Relaxed surfaces of ScIn3P4 (P63mc)

Miller indices refer to the conventional cell with roughly a = 8.3 Å, c = 6.7 Å. A slab's termination, or an adsorbate's site, needn't be the most stable one. Unless it was free, the lattice is the bulk crystal's, which may come from another functional.

A (10-10) slab (12 In, 16 P and 4 Sc atoms), relaxed in r2SCAN+rVV10:
32
Lattice="6.8101 0 0 0 8.347 0 0 0 26.9623" pbc="T T F"
P 6.109 2.09 7.227
P 6.109 6.257 7.227
In 3.825 2.088 8.05
In 3.825 6.259 8.05
In 6.771 0 8.512
Sc 6.767 4.173 8.528
P 2.562 0 8.718
P 2.54 4.173 8.7
P 5.905 0 10.983
P 5.894 4.173 10.978
Sc 3.351 0 11.162
In 3.345 4.173 11.18
In 6.709 2.102 12.219
In 6.709 6.245 12.219
P 2.465 2.086 12.326
P 2.465 6.261 12.326
P 5.87 2.086 14.636
P 5.87 6.261 14.636
In 3.304 2.102 14.743
In 3.304 6.245 14.743
Sc 6.756 0 15.8
In 6.75 4.173 15.782
P 2.5 0 15.98
P 2.489 4.173 15.984
P 5.967 0 18.245
P 5.945 4.173 18.262
Sc 3.362 4.173 18.434
In 3.366 0 18.45
In 0.42 2.088 18.913
In 0.42 6.259 18.913
P 2.704 2.09 19.735
P 2.704 6.257 19.735

A (11-20) slab (18 In, 24 P and 6 Sc atoms), relaxed in r2SCAN+rVV10:
48
Lattice="6.8101 0 0 0 14.4574 0 0 0 27.4455" pbc="T T F"
P 2.688 5.898 7.344
P 6.093 8.56 7.344
In 0.378 6.449 8.028
In 3.783 8.008 8.028
P 2.615 2.246 9.311
P 6.02 12.211 9.311
Sc 3.319 4.682 9.483
Sc 6.724 9.775 9.483
P 5.907 4.849 9.551
P 2.502 9.608 9.551
In 0.315 2.68 10.003
In 3.72 11.777 10.003
In 3.364 1.273 11.519
In 6.769 13.185 11.519
P 5.935 1.175 11.628
P 2.465 5.966 11.596
P 5.87 8.491 11.596
P 2.529 13.282 11.628
In 6.709 6.087 11.705
In 3.304 8.37 11.705
P 2.505 2.349 13.723
Sc 6.749 2.374 13.723
In 3.279 4.8 13.723
P 5.857 4.794 13.723
P 2.452 9.663 13.723
In 6.684 9.657 13.723
Sc 3.344 12.083 13.723
P 5.91 12.108 13.723
In 6.709 6.087 15.74
In 3.304 8.37 15.74
P 5.935 1.175 15.817
P 2.465 5.966 15.85
P 5.87 8.491 15.85
P 2.529 13.282 15.817
In 3.364 1.273 15.926
In 6.769 13.185 15.926
In 0.315 2.68 17.442
In 3.72 11.777 17.442
P 5.907 4.849 17.895
P 2.502 9.608 17.895
Sc 3.319 4.682 17.962
Sc 6.724 9.775 17.962
P 2.615 2.246 18.134
P 6.02 12.211 18.134
In 0.378 6.449 19.418
In 3.783 8.008 19.418
P 2.688 5.898 20.102
P 6.093 8.56 20.102

A (21-30) slab (24 In, 32 P and 8 Sc atoms), relaxed in r2SCAN+rVV10:
64
Lattice="6.8101 0 0 0 22.084 0 0 0 24.9398" pbc="T T F"
P 5.959 4.835 7.301
P 6.094 15.865 7.302
Sc 3.491 4.605 7.608
P 2.612 2.289 7.806
P 2.681 13.281 7.835
In 3.78 15.489 8.086
In 0.25 2.859 8.32
In 0.34 13.9 8.377
P 6.046 19.832 8.527
P 5.961 8.773 8.569
In 6.655 6.409 9.202
Sc 6.736 17.471 9.171
P 2.456 6.233 9.294
In 3.651 8.441 9.349
P 2.514 17.346 9.289
In 3.748 19.552 9.3
In 3.408 1.63 10.113
P 5.974 1.555 10.194
Sc 3.345 12.58 10.171
P 5.918 12.593 10.182
In 6.795 21.215 10.504
In 6.697 10.139 10.578
P 2.552 21.328 10.612
P 2.459 10.212 10.657
P 5.9 5.492 11.51
P 5.898 16.602 11.489
In 3.325 5.469 11.622
In 3.327 16.563 11.649
Sc 6.759 3.125 12.037
P 2.486 14.181 12.01
In 6.722 14.224 12.002
P 2.52 3.084 12.073
In 3.317 9.437 12.938
P 5.891 9.48 12.929
Sc 3.354 20.537 12.903
P 5.925 20.578 12.867
In 6.732 7.099 13.291
In 6.73 18.193 13.318
P 2.495 18.169 13.43
P 2.493 7.059 13.451
P 5.957 2.333 14.328
P 5.864 13.449 14.283
In 3.39 2.446 14.436
In 3.292 13.522 14.362
P 2.569 0.023 14.745
P 2.513 11.069 14.758
Sc 6.75 11.082 14.769
In 0.003 22.032 14.827
In 0.343 4.109 15.64
In 0.246 15.221 15.591
P 5.861 17.428 15.646
P 5.919 6.315 15.651
In 3.25 17.252 15.737
Sc 3.331 6.191 15.769
P 2.641 3.83 16.412
P 2.556 14.889 16.371
In 3.745 9.762 16.563
In 3.655 20.802 16.62
In 0.375 8.172 16.854
P 6.086 10.381 17.105
P 6.017 21.372 17.133
Sc 0.086 19.056 17.332
P 2.689 7.797 17.638
P 2.554 18.826 17.639

A (20-23) slab (36 In, 48 P and 12 Sc atoms), relaxed in r2SCAN+rVV10 with the first 32 atoms held:
96
Lattice="8.347 0 0 4.1735 25.6085 0 0 0 25.0841" pbc="T T F"
In 2.074 4.65 11.306
In 6.273 4.65 11.306
Sc 4.173 17.459 11.301
In 8.347 17.472 11.295
P 4.173 9.074 11.548
P 8.347 9.074 11.542
P 6.257 21.882 11.545
P 10.436 21.882 11.545
In 2.099 10.554 11.619
In 6.248 10.554 11.619
In 8.347 23.34 11.63
Sc 4.173 23.351 11.621
P 2.089 2.163 11.867
P 6.257 2.163 11.867
P 4.173 14.971 11.865
P 8.347 14.966 11.862
Sc 4.173 1.594 13.223
In 8.347 1.607 13.217
In 6.248 14.393 13.229
In 10.446 14.393 13.229
P 2.089 6.017 13.467
P 6.257 6.017 13.467
Sc 4.173 7.486 13.543
P 4.173 18.818 13.464
P 8.347 18.818 13.47
In 6.273 20.297 13.541
In 10.421 20.297 13.541
In 8.347 7.475 13.553
P 2.084 11.907 13.789
P 6.263 11.907 13.789
P 4.173 24.71 13.785
P 8.347 24.715 13.787
P 6.192 2.317 7.546
P 2.15 2.3 7.555
P 4.169 15.081 7.559
P 8.364 15.133 7.596
Sc 8.025 23.557 7.561
P 4.182 20.985 7.816
Sc 4.165 3.762 7.858
P 2.071 7.962 7.856
P 6.28 7.962 7.852
In 5.578 10.324 7.947
P 8.37 21.188 7.892
In 5.089 23.332 7.877
In 2.774 10.324 7.95
In 8.349 3.394 8.206
In 6.254 16.264 8.307
In 10.454 16.296 8.339
In 6.285 20.601 9.232
In 10.467 20.703 9.236
In 4.177 7.623 9.31
Sc 8.347 7.754 9.291
In 6.232 0.86 9.633
P 2.064 12.131 9.602
P 6.287 12.13 9.599
Sc 8.349 13.624 9.632
P 8.338 24.943 9.639
In 2.069 0.85 9.656
In 4.176 13.599 9.661
P 4.147 24.976 9.661
P 8.347 5.24 9.936
P 4.173 5.154 9.971
P 6.258 18.13 10.011
P 10.44 18.17 10.021
Sc 8.342 11.183 15.165
In 4.174 11.456 15.183
In 6.358 23.984 15.235
In 10.365 24.142 15.181
P 4.17 2.826 15.362
P 10.339 15.602 15.403
P 6.236 15.817 15.434
P 8.351 3 15.488
In 2.171 4.378 15.508
In 6.176 4.372 15.513
Sc 8.411 17.218 15.49
P 4.175 8.938 15.621
In 4.017 17.041 15.625
P 10.573 21.689 15.706
P 8.347 8.64 15.886
Sc 4.135 20.106 15.9
P 6.309 21.458 15.856
Sc 8.383 0.558 16.258
In 8.542 20.434 16.471
In 2.235 7.657 16.589
In 6.115 7.658 16.592
In 6.247 13.705 16.814
In 4.164 0.771 16.864
In 10.418 13.571 16.873
P 8.292 12.383 17.385
P 6.218 25.216 17.444
P 10.507 25.304 17.423
P 4.198 12.449 17.548
P 9.367 18.341 17.595
P 3.202 18.506 17.614
P 3.059 5.584 17.695
P 5.291 5.583 17.695
